Relaxed structures from a DFT study of an adlayer of Al(CH3) on Mo(111)

They can include metastable forms and reference structures, such as a clean host or a free molecule. Learned potentials proposed many of the starting structures, and made any amorphous part.

A slab (Al15C15H45Mo84), relaxed in rev-vdW-DF2 with the first 42 atoms held:
159
Lattice="11.7814 0 0 -5.8907 10.203 0 0 0 30" pbc="T T F"
Mo 9.257 0.486 6
Mo 1.683 1.943 6
Mo 5.891 3.401 6
Mo -1.683 4.859 6
Mo 2.525 6.316 6
Mo 6.732 7.774 6
Mo -0.841 9.231 6
Mo 6.732 0.972 6.909
Mo -0.841 2.429 6.909
Mo 3.366 3.887 6.909
Mo 7.574 5.344 6.909
Mo 0 6.802 6.909
Mo 4.208 8.26 6.909
Mo -3.366 9.717 6.909
Mo 0 0 7.818
Mo 4.208 1.458 7.818
Mo 8.415 2.915 7.818
Mo 0.842 4.373 7.818
Mo 5.049 5.83 7.818
Mo -2.525 7.288 7.818
Mo 1.683 8.745 7.818
Mo 9.257 0.486 8.727
Mo 1.683 1.943 8.727
Mo 5.891 3.401 8.727
Mo -1.683 4.859 8.727
Mo 2.525 6.316 8.727
Mo 6.732 7.774 8.727
Mo -0.841 9.231 8.727
Mo 6.732 0.972 9.636
Mo -0.841 2.429 9.636
Mo 3.366 3.887 9.636
Mo 7.574 5.344 9.636
Mo 0 6.802 9.636
Mo 4.208 8.26 9.636
Mo -3.366 9.717 9.636
Mo 0 0 10.545
Mo 4.208 1.458 10.545
Mo 8.415 2.915 10.545
Mo 0.842 4.373 10.545
Mo 5.049 5.83 10.545
Mo -2.525 7.288 10.545
Mo 1.683 8.745 10.545
Mo -1.681 4.857 11.443
Mo 9.263 0.485 11.481
Mo 1.681 1.938 11.472
Mo 5.894 3.405 11.471
Mo 2.534 6.314 11.476
Mo 6.717 7.78 11.473
Mo -0.83 9.239 11.454
Mo 6.736 0.969 12.394
Mo -0.847 2.42 12.362
Mo 3.381 3.875 12.392
Mo 7.557 5.347 12.357
Mo 0.005 6.795 12.37
Mo 4.207 8.261 12.395
Mo -3.38 9.715 12.356
Mo -2.544 7.303 13.246
Mo 4.212 1.468 13.295
Mo 8.421 2.913 13.286
Mo 0.857 4.362 13.27
Mo 5.035 5.839 13.326
Mo 1.719 8.739 13.293
Mo 5.865 10.19 13.34
Mo 1.675 1.926 14.131
Mo 5.9 3.392 14.146
Mo -1.712 4.884 14.062
Mo 2.566 6.29 14.149
Mo 6.694 7.795 14.146
Mo -0.853 9.207 14.072
Mo 9.274 0.49 14.164
Mo -0.001 6.8 15.045
Mo 6.76 0.949 15.14
Mo -0.814 2.446 15.097
Mo 7.572 5.367 15.058
Mo -3.409 9.738 15.064
Mo 3.341 3.868 15.245
Mo 4.231 8.262 15.365
Mo 4.18 1.341 15.925
Mo 0.791 4.324 15.853
Mo 1.701 8.646 15.893
Mo 8.418 2.961 16.047
Mo -2.596 7.32 15.962
Mo 5.114 5.771 16.081
Mo -0.027 0.08 16.279
Al -1.71 4.938 16.648
Al -0.768 9.083 16.651
Al 9.072 0.474 16.837
Al 5.833 3.254 16.794
Al 1.761 2.057 16.85
Al 2.624 6.239 16.854
Al 6.762 7.759 16.866
Al -1.181 2.433 17.693
Al 7.565 5.161 17.695
Al -3.197 9.669 17.658
H 0.844 4.549 17.844
C -0.148 5.112 17.938
H 4.251 1.272 17.964
H 0.122 6.168 18.035
H 1.68 8.631 18.046
Al 4.597 8.205 18.095
C 0.574 8.752 18.117
C 5.162 1.928 18.21
Al -1.988 7.04 18.414
H 2.76 3.057 18.477
Al 4.358 5.163 18.478
H 5.845 1.16 18.613
Al 7.73 2.269 18.596
H 0.256 7.866 18.675
H 2.925 9.77 18.652
H 0.427 9.607 18.785
Al 0.619 0.864 18.922
H -0.432 4.763 18.934
C 2.373 5.935 19.008
H 1.636 6.744 18.96
H -4.311 7.813 18.986
C 2.016 2.503 19.074
H 4.769 2.483 19.071
C 8.471 0.482 19.154
C 6.389 7.869 19.152
H 1.846 5.038 19.335
H 1.39 3.269 19.538
H -1.485 9.424 19.619
C -2.545 9.717 19.598
C -1.134 2.834 19.717
C 7.868 5.387 19.678
H 7.713 0.091 19.848
H 9.322 0.772 19.775
H -1.949 3.569 19.782
H 6.137 6.997 19.764
H 6.267 8.753 19.788
H 2.604 2.047 19.879
H 2.98 6.252 19.857
H 3.322 0.51 20.05
C 3.821 8.259 19.983
H -0.257 3.33 20.148
H 8.586 4.674 20.091
H 6.897 5.151 20.131
H -3.651 6.367 20.084
H 2.738 8.274 20.137
C -1.312 6.88 20.299
H -3.083 9.045 20.277
H 10.378 2.038 20.414
C 4.543 4.544 20.366
H 4.231 9.169 20.436
H -0.33 7.348 20.465
C 7.32 2.518 20.574
H 5.261 3.746 20.563
H -1.22 5.819 20.577
H 4.244 7.424 20.562
H 3.556 4.202 20.713
H 6.533 1.778 20.806
C 0.511 0.553 20.902
H 7.025 3.465 21.025
H 4.82 5.397 21.012
H -2.005 7.335 21.02
H 8.218 2.184 21.118
H 11.3 0.255 21.267
H -4.662 10.008 21.266
H 0.76 1.508 21.394

A slab (Al15C15H45Mo84), relaxed in rev-vdW-DF2 with the first 42 atoms held:
159
Lattice="11.7814 0 0 -5.8907 10.203 0 0 0 30" pbc="T T F"
Mo 9.257 0.486 6
Mo 1.683 1.943 6
Mo 5.891 3.401 6
Mo -1.683 4.859 6
Mo 2.525 6.316 6
Mo 6.732 7.774 6
Mo -0.841 9.231 6
Mo 6.732 0.972 6.909
Mo -0.841 2.429 6.909
Mo 3.366 3.887 6.909
Mo 7.574 5.344 6.909
Mo 0 6.802 6.909
Mo 4.208 8.26 6.909
Mo -3.366 9.717 6.909
Mo 0 0 7.818
Mo 4.208 1.458 7.818
Mo 8.415 2.915 7.818
Mo 0.842 4.373 7.818
Mo 5.049 5.83 7.818
Mo -2.525 7.288 7.818
Mo 1.683 8.745 7.818
Mo 9.257 0.486 8.727
Mo 1.683 1.943 8.727
Mo 5.891 3.401 8.727
Mo -1.683 4.859 8.727
Mo 2.525 6.316 8.727
Mo 6.732 7.774 8.727
Mo -0.841 9.231 8.727
Mo 6.732 0.972 9.636
Mo -0.841 2.429 9.636
Mo 3.366 3.887 9.636
Mo 7.574 5.344 9.636
Mo 0 6.802 9.636
Mo 4.208 8.26 9.636
Mo -3.366 9.717 9.636
Mo 0 0 10.545
Mo 4.208 1.458 10.545
Mo 8.415 2.915 10.545
Mo 0.842 4.373 10.545
Mo 5.049 5.83 10.545
Mo -2.525 7.288 10.545
Mo 1.683 8.745 10.545
Mo -1.684 4.864 11.447
Mo 9.258 0.485 11.476
Mo 1.685 1.931 11.466
Mo 5.89 3.404 11.476
Mo 2.532 6.314 11.469
Mo 6.724 7.774 11.469
Mo -0.829 9.237 11.461
Mo 6.725 0.98 12.393
Mo -0.844 2.42 12.356
Mo 3.377 3.88 12.386
Mo 7.563 5.342 12.364
Mo 0.01 6.802 12.382
Mo 4.199 8.254 12.385
Mo -3.38 9.715 12.372
Mo 4.213 1.463 13.317
Mo 8.416 2.928 13.289
Mo 0.848 4.353 13.261
Mo 5.043 5.829 13.321
Mo -2.536 7.302 13.275
Mo 1.703 8.75 13.31
Mo 5.877 10.177 13.347
Mo 9.234 0.502 14.139
Mo 1.698 1.95 14.106
Mo -1.685 4.856 14.076
Mo 2.553 6.286 14.116
Mo 6.689 7.758 14.128
Mo -0.86 9.24 14.087
Mo 5.902 3.412 14.17
Mo -0.843 2.401 15.075
Mo 7.588 5.381 15.109
Mo 0.017 6.805 15.065
Mo 6.771 0.992 15.16
Mo 3.366 3.876 15.223
Mo -3.396 9.705 15.178
Mo 4.194 8.254 15.318
Mo 11.747 0.039 15.918
Mo 0.791 4.364 15.924
Mo -2.613 7.297 15.884
Mo 1.682 8.69 15.9
Mo 4.146 1.443 15.991
Mo 8.447 2.997 16.071
Mo 5.063 5.75 16.136
Al -1.675 4.965 16.688
Al 2.48 6.21 16.716
Al -0.793 9.305 16.651
Al 9.222 0.511 16.827
Al 1.677 2.063 16.783
Al 5.892 3.259 16.843
Al 6.695 7.811 16.817
Al -0.814 2.62 17.694
Al 7.458 5.213 17.739
C -1.525 6.677 17.848
Al -3.396 10.082 17.809
H -0.473 6.965 17.906
H -2.146 7.628 17.855
H 4.554 1.163 17.995
Al 4.437 7.6 18.063
H 1.453 8.645 18.122
C 0.444 9.11 18.22
C 5.013 2.163 18.332
H 2.294 3.724 18.471
Al 0.663 4.968 18.482
Al 8.248 2.283 18.567
H 3.178 9.494 18.559
H 0.582 10.107 18.648
Al 4.598 4.791 18.74
H -1.819 6.246 18.806
H -4.481 8.081 18.909
C 9.007 0.302 18.985
H 5.833 1.796 18.968
H 4.229 2.536 19.006
C 6.21 8.171 19.035
H -0.043 8.474 18.973
C 2.732 4.29 19.306
H 6.008 9.217 19.3
H 2.421 5.34 19.428
H -2.311 8.433 19.39
H 9.943 0.438 19.536
C 8.088 5.558 19.609
H 8.204 0.167 19.723
C -0.61 2.756 19.713
H 2.318 7.736 19.744
C -2.568 9.461 19.686
H -2.798 4.955 19.818
H -3.447 6.611 19.804
C 3.406 7.606 19.815
H 6.02 7.531 19.913
H -1.627 9.99 19.888
H 0.423 3.01 20.021
H -0.824 1.787 20.177
H -1.262 3.49 20.207
C 0.154 5.767 20.25
Al 1.862 0.853 20.299
H 2.643 3.788 20.27
H 7.345 5.273 20.349
H 0.477 6.82 20.307
H 3.593 6.692 20.394
H 3.793 8.428 20.436
C 7.869 2.455 20.524
H -0.916 5.747 20.5
C 5.184 4.925 20.681
H -3.058 9.256 20.663
H 7.01 1.812 20.788
H 7.676 3.448 20.934
H 5.782 4.055 20.991
H 5.718 5.829 21.002
H 8.737 2.038 21.059
H 4.073 2.188 21.087
H 0.685 5.23 21.051
H 5.359 10.053 21.119
H 4.257 4.885 21.274
C 0.463 0.109 21.502
C 3.128 1.804 21.49
H 2.634 2.62 22.043
H -5.029 9.399 21.98
H 3.379 1.034 22.244
H 0.325 0.86 22.3

A slab (Mo84), relaxed in rev-vdW-DF2 with the first 42 atoms held:
84
Lattice="11.7814 0 0 -5.8907 10.203 0 0 0 30" pbc="T T F"
Mo 9.257 0.486 6
Mo 1.683 1.943 6
Mo 5.891 3.401 6
Mo -1.683 4.859 6
Mo 2.525 6.316 6
Mo 6.732 7.774 6
Mo -0.841 9.231 6
Mo 6.732 0.972 6.909
Mo -0.841 2.429 6.909
Mo 3.366 3.887 6.909
Mo 7.574 5.344 6.909
Mo 0 6.802 6.909
Mo 4.208 8.26 6.909
Mo -3.366 9.717 6.909
Mo 0 0 7.818
Mo 4.208 1.458 7.818
Mo 8.415 2.915 7.818
Mo 0.842 4.373 7.818
Mo 5.049 5.83 7.818
Mo -2.525 7.288 7.818
Mo 1.683 8.745 7.818
Mo 9.257 0.486 8.727
Mo 1.683 1.943 8.727
Mo 5.891 3.401 8.727
Mo -1.683 4.859 8.727
Mo 2.525 6.316 8.727
Mo 6.732 7.774 8.727
Mo -0.841 9.231 8.727
Mo 6.732 0.972 9.636
Mo -0.841 2.429 9.636
Mo 3.366 3.887 9.636
Mo 7.574 5.344 9.636
Mo 0 6.802 9.636
Mo 4.208 8.26 9.636
Mo -3.366 9.717 9.636
Mo 0 0 10.545
Mo 4.208 1.458 10.545
Mo 8.415 2.915 10.545
Mo 0.842 4.373 10.545
Mo 5.049 5.83 10.545
Mo -2.525 7.288 10.545
Mo 1.683 8.745 10.545
Mo 9.258 0.487 11.465
Mo 1.684 1.944 11.465
Mo 5.891 3.402 11.465
Mo -1.682 4.859 11.465
Mo 2.525 6.317 11.465
Mo 6.733 7.775 11.466
Mo -0.84 9.232 11.465
Mo 6.731 0.967 12.403
Mo -0.843 2.424 12.403
Mo 3.365 3.882 12.403
Mo 7.572 5.34 12.403
Mo -0.002 6.798 12.403
Mo 4.206 8.256 12.403
Mo -3.367 9.713 12.403
Mo 11.777 -0.001 13.288
Mo 4.204 1.457 13.288
Mo 8.411 2.914 13.288
Mo 0.838 4.372 13.287
Mo 5.045 5.83 13.288
Mo -2.529 7.287 13.286
Mo 1.679 8.744 13.288
Mo 9.25 0.484 14.303
Mo 1.678 1.942 14.303
Mo 5.885 3.4 14.303
Mo -1.689 4.857 14.301
Mo 2.518 6.315 14.303
Mo 6.726 7.772 14.301
Mo -0.848 9.231 14.301
Mo 6.727 0.969 15.023
Mo -0.847 2.426 15.022
Mo 3.362 3.885 15.023
Mo 7.57 5.342 15.023
Mo -0.007 6.8 15.023
Mo 4.202 8.258 15.023
Mo -3.37 9.714 15.023
Mo 4.2 1.456 15.741
Mo 8.409 2.911 15.74
Mo 0.834 4.368 15.739
Mo 5.042 5.827 15.741
Mo -2.532 7.284 15.741
Mo 1.674 8.742 15.741
Mo 5.883 10.199 15.742
